Relaxed structures from a DFT study of the etch step (*Ge)(*GeH)(*Si)Si(OH) + H2O(g) → (*Ge)(*GeH)Si(OH)2 + *SiH (H2O breaking the Si-Si back bond) on Si0.5Ge0.5(100)-(2×1), with one H on each dimer atom

They can include metastable forms, forms that only their symmetry keeps from distorting, and reference structures, such as a clean host or a free molecule. Many lattices were held, and may come from another functional. Learned potentials proposed many of the starting structures, and made any amorphous part.

A slab (28 Ge, 24 H, 1 O and 28 Si atoms), relaxed in r2SCAN+rVV10 with the first 32 atoms held:
81
Lattice="11.0667 0 0 0 11.0667 0 0 0 25" pbc="T T F"
H 3.598 0.842 6.015
H 9.121 0.841 6.005
H 4.704 1.916 6.021
H 10.257 1.954 6.036
H 0.807 3.582 6.037
H 6.372 3.599 6.016
H 1.93 4.685 6.029
H 7.483 4.721 6.046
H 9.133 6.326 6.044
H 3.584 6.371 6
H 4.724 7.489 6.036
H 10.237 7.505 6.044
H 0.831 9.102 6.049
H 6.342 9.119 6.042
H 1.928 10.234 6.016
H 7.467 10.225 6.018
Ge 2.767 0 6.959
Ge 8.3 0 6.959
Si 0 2.767 6.959
Ge 5.533 2.767 6.959
Ge 2.767 5.533 6.959
Si 8.3 5.533 6.959
Si 0 8.3 6.959
Si 5.533 8.3 6.959
Si 1.383 1.383 8.343
Ge 6.917 1.383 8.343
Si 4.15 4.15 8.343
Ge 9.683 4.15 8.343
Si 1.383 6.917 8.343
Si 6.917 6.917 8.343
Ge 4.15 9.683 8.343
Ge 9.683 9.683 8.343
Si 2.723 2.808 9.673
Si 0.052 5.512 9.705
Ge 5.532 5.535 9.728
Ge 2.753 8.278 9.746
Si 8.257 8.3 9.689
Si 5.547 11.05 9.719
Ge 11.065 0.046 9.764
Ge 8.333 2.741 9.793
Ge 4.116 1.389 10.995
Ge 9.662 6.896 10.993
Si 1.364 4.123 11.134
Si 6.935 4.165 11.07
Si 1.396 9.702 11.064
Si 9.716 1.398 11.238
Ge 4.159 6.92 11.231
Ge 6.905 9.666 11.172
Ge 5.54 2.778 12.382
Si 8.277 5.538 12.372
Ge 11.052 8.323 12.371
Si 2.768 11.054 12.366
Si 0.04 2.761 12.586
Ge 2.723 5.485 12.619
Si 5.536 8.308 12.65
Ge 8.342 11.053 12.644
Si 1.455 1.281 13.829
Si 4.08 9.773 13.847
Ge 6.832 1.428 13.948
Ge 9.634 4.23 13.868
Si 6.99 6.846 13.853
Ge 1.284 6.98 13.936
Si 9.781 9.604 13.925
Ge 4.225 4.086 13.966
Si 4.993 0.447 15.123
Si 6.063 5.101 15.137
Ge 8.798 7.782 15.142
Ge 2.265 8.871 15.136
Si 0.507 10.589 15.081
Ge 3.257 2.174 15.153
Ge 7.77 3.321 15.172
Si 10.524 6.047 15.151
H 5.339 0.033 16.514
H 10.868 5.65 16.548
H 0.164 11.003 16.474
H 2.826 2.512 16.601
H 8.18 2.98 16.626
H 8.367 8.16 16.576
H 2.669 8.529 16.588
O 5.716 5.683 16.651
H 5.326 5.067 17.278

A slab (28 Ge, 26 H, 2 O and 28 Si atoms), relaxed in r2SCAN+rVV10 with the first 32 atoms held:
84
Lattice="11.0667 0 0 0 11.0667 0 0 0 25" pbc="T T F"
H 3.598 0.842 6.015
H 9.121 0.841 6.005
H 4.704 1.916 6.021
H 10.257 1.954 6.036
H 0.807 3.582 6.037
H 6.372 3.599 6.016
H 1.93 4.685 6.029
H 7.483 4.721 6.046
H 9.133 6.326 6.044
H 3.584 6.371 6
H 4.724 7.489 6.036
H 10.237 7.505 6.044
H 0.831 9.102 6.049
H 6.342 9.119 6.042
H 1.928 10.234 6.016
H 7.467 10.225 6.018
Ge 2.767 0 6.959
Ge 8.3 0 6.959
Si 0 2.767 6.959
Ge 5.533 2.767 6.959
Ge 2.767 5.533 6.959
Si 8.3 5.533 6.959
Si 0 8.3 6.959
Si 5.533 8.3 6.959
Si 1.383 1.383 8.343
Ge 6.917 1.383 8.343
Si 4.15 4.15 8.343
Ge 9.683 4.15 8.343
Si 1.383 6.917 8.343
Si 6.917 6.917 8.343
Ge 4.15 9.683 8.343
Ge 9.683 9.683 8.343
Si 2.724 2.807 9.673
Si 0.051 5.514 9.704
Ge 5.533 5.536 9.729
Ge 2.754 8.28 9.746
Si 8.254 8.3 9.69
Si 5.549 11.048 9.72
Ge 11.065 0.045 9.765
Ge 8.333 2.742 9.793
Ge 4.116 1.386 10.995
Ge 9.662 6.898 10.994
Si 1.365 4.125 11.13
Si 6.939 4.169 11.07
Si 1.399 9.705 11.066
Si 9.713 1.395 11.238
Ge 4.165 6.927 11.232
Ge 6.901 9.66 11.176
Ge 5.543 2.775 12.375
Si 8.275 5.546 12.378
Ge 11.049 8.327 12.37
Si 2.775 11.049 12.374
Si 0.04 2.761 12.577
Ge 2.726 5.493 12.612
Ge 8.339 11.046 12.643
Si 5.537 8.308 12.667
Si 1.453 1.285 13.821
Ge 6.83 1.422 13.945
Ge 9.645 4.234 13.859
Si 6.994 6.853 13.871
Ge 1.284 6.981 13.931
Si 9.775 9.601 13.928
Si 4.088 9.775 13.868
Ge 4.222 4.085 13.952
Si 4.989 0.462 15.133
Ge 3.253 2.181 15.143
Si 6.08 5.07 15.11
Si 10.53 6.046 15.15
Ge 2.25 8.882 15.127
Si 0.495 10.6 15.075
Ge 7.79 3.306 15.158
Ge 8.806 7.779 15.16
H 5.323 0.093 16.538
H 10.883 5.64 16.542
H 0.158 11.014 16.47
H 2.817 2.534 16.586
H 8.189 2.98 16.619
H 8.408 8.148 16.6
O 5.628 8.411 16.552
H 2.619 8.546 16.596
O 5.732 5.606 16.661
H 5.608 7.465 16.773
H 4.798 8.759 16.896
H 5.441 4.943 17.294

A slab (28 Ge, 26 H, 2 O and 28 Si atoms), relaxed in r2SCAN+rVV10 with the first 32 atoms held:
84
Lattice="11.0667 0 0 0 11.0667 0 0 0 25" pbc="T T F"
H 3.598 0.842 6.015
H 9.121 0.841 6.005
H 4.704 1.916 6.021
H 10.257 1.954 6.036
H 0.807 3.582 6.037
H 6.372 3.599 6.016
H 1.93 4.685 6.029
H 7.483 4.721 6.046
H 9.133 6.326 6.044
H 3.584 6.371 6
H 4.724 7.489 6.036
H 10.237 7.505 6.044
H 0.831 9.102 6.049
H 6.342 9.119 6.042
H 1.928 10.234 6.016
H 7.467 10.225 6.018
Ge 2.767 0 6.959
Ge 8.3 0 6.959
Si 0 2.767 6.959
Ge 5.533 2.767 6.959
Ge 2.767 5.533 6.959
Si 8.3 5.533 6.959
Si 0 8.3 6.959
Si 5.533 8.3 6.959
Si 1.383 1.383 8.343
Ge 6.917 1.383 8.343
Si 4.15 4.15 8.343
Ge 9.683 4.15 8.343
Si 1.383 6.917 8.343
Si 6.917 6.917 8.343
Ge 4.15 9.683 8.343
Ge 9.683 9.683 8.343
Si 2.724 2.808 9.674
Si 0.054 5.511 9.705
Ge 5.533 5.534 9.729
Ge 2.754 8.278 9.746
Si 8.258 8.299 9.688
Si 5.548 11.05 9.719
Ge 11.065 0.046 9.765
Ge 8.332 2.742 9.793
Ge 4.121 1.394 10.996
Ge 9.663 6.894 10.992
Si 1.367 4.124 11.135
Si 6.936 4.165 11.072
Si 1.398 9.704 11.064
Si 9.716 1.4 11.238
Ge 4.159 6.918 11.232
Ge 6.904 9.663 11.17
Ge 5.538 2.786 12.388
Si 8.277 5.54 12.375
Ge 11.052 8.323 12.368
Si 2.768 11.059 12.364
Si 0.039 2.765 12.584
Ge 2.735 5.475 12.626
Si 5.541 8.301 12.649
Ge 8.338 11.055 12.639
Si 1.459 1.291 13.826
Si 4.086 9.776 13.84
Ge 6.839 1.435 13.947
Ge 9.63 4.226 13.87
Si 6.98 6.832 13.861
Ge 1.28 6.969 13.931
Si 9.778 9.608 13.918
Ge 4.239 4.092 13.99
Si 4.99 0.46 15.112
Ge 8.797 7.782 15.131
Ge 2.245 8.884 15.107
Si 0.496 10.606 15.073
Ge 3.252 2.183 15.162
Ge 7.779 3.315 15.189
Si 6.078 5.088 15.189
Si 10.521 6.044 15.155
H 5.337 0.035 16.506
H 0.167 11.004 16.473
H 2.82 2.496 16.611
H 8.206 2.956 16.631
H 10.865 5.657 16.553
H 8.375 8.168 16.571
H 2.628 8.563 16.582
O 5.763 5.497 16.74
H 5.624 6.451 16.926
H 4.511 8.526 16.915
H 6.022 8.821 16.896
O 5.374 8.15 17.133

A slab (28 Ge, 26 H, 2 O and 28 Si atoms), relaxed in r2SCAN+rVV10 with the first 32 atoms held:
84
Lattice="11.0667 0 0 0 11.0667 0 0 0 25" pbc="T T F"
H 3.598 0.842 6.015
H 9.121 0.841 6.005
H 4.704 1.916 6.021
H 10.257 1.954 6.036
H 0.807 3.582 6.037
H 6.372 3.599 6.016
H 1.93 4.685 6.029
H 7.483 4.721 6.046
H 9.133 6.326 6.044
H 3.584 6.371 6
H 4.724 7.489 6.036
H 10.237 7.505 6.044
H 0.831 9.102 6.049
H 6.342 9.119 6.042
H 1.928 10.234 6.016
H 7.467 10.225 6.018
Ge 2.767 0 6.959
Ge 8.3 0 6.959
Si 0 2.767 6.959
Ge 5.533 2.767 6.959
Ge 2.767 5.533 6.959
Si 8.3 5.533 6.959
Si 0 8.3 6.959
Si 5.533 8.3 6.959
Si 1.383 1.383 8.343
Ge 6.917 1.383 8.343
Si 4.15 4.15 8.343
Ge 9.683 4.15 8.343
Si 1.383 6.917 8.343
Si 6.917 6.917 8.343
Ge 4.15 9.683 8.343
Ge 9.683 9.683 8.343
Si 2.724 2.807 9.674
Si 0.053 5.512 9.705
Ge 5.535 5.533 9.729
Ge 2.755 8.278 9.746
Si 8.256 8.3 9.689
Si 5.548 11.048 9.719
Ge 11.064 0.046 9.765
Ge 8.333 2.741 9.793
Ge 4.119 1.389 10.995
Ge 9.661 6.895 10.992
Si 1.368 4.124 11.134
Si 6.937 4.164 11.071
Si 1.398 9.703 11.064
Si 9.716 1.398 11.239
Ge 4.164 6.92 11.231
Ge 6.905 9.665 11.174
Ge 5.539 2.779 12.382
Si 8.276 5.541 12.375
Ge 11.048 8.326 12.367
Si 2.77 11.055 12.366
Si 0.04 2.763 12.583
Ge 2.734 5.48 12.619
Ge 8.337 11.057 12.645
Si 5.544 8.302 12.654
Si 1.458 1.286 13.826
Si 4.091 9.778 13.844
Ge 9.631 4.224 13.868
Si 6.983 6.831 13.867
Ge 1.284 6.976 13.922
Si 9.775 9.605 13.922
Ge 6.834 1.437 13.952
Ge 4.235 4.089 13.969
Si 4.996 0.452 15.128
Ge 3.26 2.178 15.149
Si 10.52 6.051 15.139
Ge 8.792 7.784 15.142
Ge 2.254 8.884 15.11
Si 0.497 10.6 15.074
Ge 7.775 3.324 15.186
Si 6.059 5.086 15.176
H 5.338 0.034 16.519
H 10.876 5.657 16.539
H 0.166 11.003 16.472
H 2.815 2.511 16.597
H 8.202 2.966 16.63
H 8.379 8.158 16.581
H 2.644 8.55 16.58
O 5.694 5.513 16.718
O 2.962 5.643 16.848
H 4.738 5.57 16.913
H 2.497 6.488 16.893
H 2.322 4.97 17.102

A slab (28 Ge, 26 H, 2 O and 28 Si atoms), relaxed in r2SCAN+rVV10 with the first 32 atoms held:
84
Lattice="11.0667 0 0 0 11.0667 0 0 0 25" pbc="T T F"
H 3.598 0.842 6.015
H 9.121 0.841 6.005
H 4.704 1.916 6.021
H 10.257 1.954 6.036
H 0.807 3.582 6.037
H 6.372 3.599 6.016
H 1.93 4.685 6.029
H 7.483 4.721 6.046
H 9.133 6.326 6.044
H 3.584 6.371 6
H 4.724 7.489 6.036
H 10.237 7.505 6.044
H 0.831 9.102 6.049
H 6.342 9.119 6.042
H 1.928 10.234 6.016
H 7.467 10.225 6.018
Ge 2.767 0 6.959
Ge 8.3 0 6.959
Si 0 2.767 6.959
Ge 5.533 2.767 6.959
Ge 2.767 5.533 6.959
Si 8.3 5.533 6.959
Si 0 8.3 6.959
Si 5.533 8.3 6.959
Si 1.383 1.383 8.343
Ge 6.917 1.383 8.343
Si 4.15 4.15 8.343
Ge 9.683 4.15 8.343
Si 1.383 6.917 8.343
Si 6.917 6.917 8.343
Ge 4.15 9.683 8.343
Ge 9.683 9.683 8.343
Si 2.723 2.809 9.675
Si 0.054 5.512 9.705
Ge 5.532 5.534 9.729
Ge 2.752 8.279 9.746
Si 8.257 8.3 9.689
Si 5.548 11.05 9.718
Ge -0.001 0.044 9.766
Ge 8.334 2.739 9.792
Ge 4.117 1.389 10.995
Ge 9.668 6.9 10.993
Si 1.368 4.127 11.137
Si 6.935 4.162 11.066
Si 1.394 9.699 11.069
Si 9.718 1.397 11.238
Ge 4.155 6.917 11.231
Ge 6.905 9.667 11.17
Ge 5.537 2.78 12.382
Si 8.283 5.535 12.362
Ge 11.064 8.31 12.385
Si 2.769 11.052 12.365
Si 0.042 2.762 12.584
Ge 2.72 5.491 12.632
Si 5.532 8.31 12.643
Ge 8.344 11.052 12.644
Si 1.455 1.28 13.826
Si 6.989 6.843 13.833
Si 4.078 9.771 13.847
Ge 6.834 1.43 13.944
Ge 9.639 4.233 13.863
Si 9.786 9.607 13.923
Ge 4.213 4.081 13.969
Ge 1.296 6.978 13.971
Si 5 0.442 15.121
Si 6.061 5.086 15.107
Ge 8.799 7.774 15.126
Si 0.51 10.592 15.084
Ge 3.263 2.163 15.152
Ge 7.779 3.323 15.168
Si 10.525 6.042 15.161
Ge 2.269 8.876 15.154
H 5.346 0.028 16.513
H 0.161 11.018 16.472
H 2.827 2.487 16.605
H 8.179 2.996 16.628
O 2.712 5.613 16.596
O 5.569 5.551 16.642
H 10.824 5.639 16.565
H 8.348 8.141 16.563
H 2.68 8.566 16.608
H 3.669 5.65 16.764
H 2.445 4.749 16.927
H 6.187 6.086 17.151

A slab (28 Ge, 26 H, 2 O and 28 Si atoms), relaxed in r2SCAN+rVV10 with the first 32 atoms held:
84
Lattice="11.0667 0 0 0 11.0667 0 0 0 25" pbc="T T F"
H 3.598 0.842 6.015
H 9.121 0.841 6.005
H 4.704 1.916 6.021
H 10.257 1.954 6.036
H 0.807 3.582 6.037
H 6.372 3.599 6.016
H 1.93 4.685 6.029
H 7.483 4.721 6.046
H 9.133 6.326 6.044
H 3.584 6.371 6
H 4.724 7.489 6.036
H 10.237 7.505 6.044
H 0.831 9.102 6.049
H 6.342 9.119 6.042
H 1.928 10.234 6.016
H 7.467 10.225 6.018
Ge 2.767 0 6.959
Ge 8.3 0 6.959
Si 0 2.767 6.959
Ge 5.533 2.767 6.959
Ge 2.767 5.533 6.959
Si 8.3 5.533 6.959
Si 0 8.3 6.959
Si 5.533 8.3 6.959
Si 1.383 1.383 8.343
Ge 6.917 1.383 8.343
Si 4.15 4.15 8.343
Ge 9.683 4.15 8.343
Si 1.383 6.917 8.343
Si 6.917 6.917 8.343
Ge 4.15 9.683 8.343
Ge 9.683 9.683 8.343
Si 2.72 2.81 9.673
Si 0.05 5.513 9.705
Ge 5.535 5.534 9.73
Ge 2.754 8.28 9.746
Si 8.256 8.299 9.689
Si 5.548 11.048 9.718
Ge 11.064 0.049 9.765
Ge 8.333 2.743 9.793
Ge 4.115 1.389 10.988
Ge 9.661 6.897 10.997
Si 1.361 4.125 11.134
Si 6.941 4.17 11.074
Si 1.397 9.705 11.062
Si 9.717 1.403 11.24
Ge 4.162 6.921 11.231
Ge 6.905 9.664 11.172
Ge 5.544 2.771 12.37
Si 8.284 5.538 12.387
Ge 11.053 8.326 12.367
Si 2.77 11.056 12.364
Si 0.036 2.769 12.593
Ge 2.718 5.493 12.615
Ge 8.34 11.056 12.638
Si 5.54 8.306 12.655
Si 1.457 1.286 13.825
Si 4.082 9.774 13.845
Ge 6.836 1.433 13.941
Ge 4.218 4.078 13.943
Ge 9.634 4.232 13.895
Si 6.993 6.845 13.87
Ge 1.277 6.982 13.937
Si 9.782 9.612 13.917
Si 5.001 0.448 15.116
Ge 3.263 2.171 15.149
Si 6.053 5.077 15.118
Ge 8.809 7.793 15.146
Ge 2.263 8.875 15.131
Si 0.507 10.596 15.076
Ge 7.77 3.309 15.189
Si 10.529 6.053 15.176
H 5.347 0.036 16.509
H 0.167 11.018 16.467
H 2.836 2.518 16.597
H 8.153 2.925 16.632
H 10.92 5.68 16.564
H 8.379 8.222 16.568
H 2.665 8.537 16.586
O 5.646 5.61 16.658
H 4.937 5.124 17.092
H 7.323 5.65 17.588
O 8.273 5.491 17.707
H 8.614 6.308 18.083

A slab (28 Ge, 26 H, 2 O and 28 Si atoms), relaxed in r2SCAN+rVV10 with the first 32 atoms held:
84
Lattice="11.0667 0 0 0 11.0667 0 0 0 25" pbc="T T F"
H 3.598 0.842 6.015
H 9.121 0.841 6.005
H 4.704 1.916 6.021
H 10.257 1.954 6.036
H 0.807 3.582 6.037
H 6.372 3.599 6.016
H 1.93 4.685 6.029
H 7.483 4.721 6.046
H 9.133 6.326 6.044
H 3.584 6.371 6
H 4.724 7.489 6.036
H 10.237 7.505 6.044
H 0.831 9.102 6.049
H 6.342 9.119 6.042
H 1.928 10.234 6.016
H 7.467 10.225 6.018
Ge 2.767 0 6.959
Ge 8.3 0 6.959
Si 0 2.767 6.959
Ge 5.533 2.767 6.959
Ge 2.767 5.533 6.959
Si 8.3 5.533 6.959
Si 0 8.3 6.959
Si 5.533 8.3 6.959
Si 1.383 1.383 8.343
Ge 6.917 1.383 8.343
Si 4.15 4.15 8.343
Ge 9.683 4.15 8.343
Si 1.383 6.917 8.343
Si 6.917 6.917 8.343
Ge 4.15 9.683 8.343
Ge 9.683 9.683 8.343
Si 5.535 0.015 9.711
Si 2.728 2.81 9.687
Si 0.075 5.504 9.715
Ge 5.529 5.53 9.728
Ge 2.754 8.264 9.744
Si 8.263 8.293 9.68
Ge 11.06 0.048 9.762
Ge 8.319 2.743 9.794
Ge 4.13 1.421 11.033
Ge 9.674 6.886 10.985
Si 1.393 9.691 11.046
Si 6.911 4.154 11.081
Ge 6.913 9.701 11.11
Si 9.711 1.406 11.231
Si 1.4 4.129 11.177
Ge 4.159 6.904 11.241
Si 8.275 5.526 12.347
Si 2.751 11.05 12.34
Ge 11.063 8.307 12.366
Ge 5.54 2.81 12.472
Si 0.022 2.772 12.586
Si 5.532 8.38 12.558
Ge 8.343 11.037 12.617
Ge 2.786 5.466 12.719
Si 7.024 6.97 13.697
Si 1.408 1.245 13.789
Si 4.055 9.76 13.812
Ge 9.596 4.232 13.879
Si 9.779 9.595 13.904
Ge 6.847 1.379 13.951
Ge 1.279 6.97 13.954
Ge 4.265 4.047 14.172
H 6.103 6.077 14.456
Si 4.964 0.413 15.093
Ge 3.171 2.092 15.142
Ge 8.782 7.792 15.117
Ge 2.254 8.869 15.134
Si 0.487 10.577 15.07
Si 10.497 6.049 15.158
Ge 7.911 3.128 15.278
Si 5.887 4.261 16.05
H 6.266 6.45 16.392
H 8.591 2.536 16.538
H 8.29 8.173 16.532
H 0.144 11.009 16.456
H 5.308 11.061 16.489
H 2.709 2.328 16.597
H 10.816 5.664 16.563
H 2.683 8.551 16.584
O 6.01 5.665 16.882
H 5.346 2.34 17.142
O 5.354 3.293 17.267
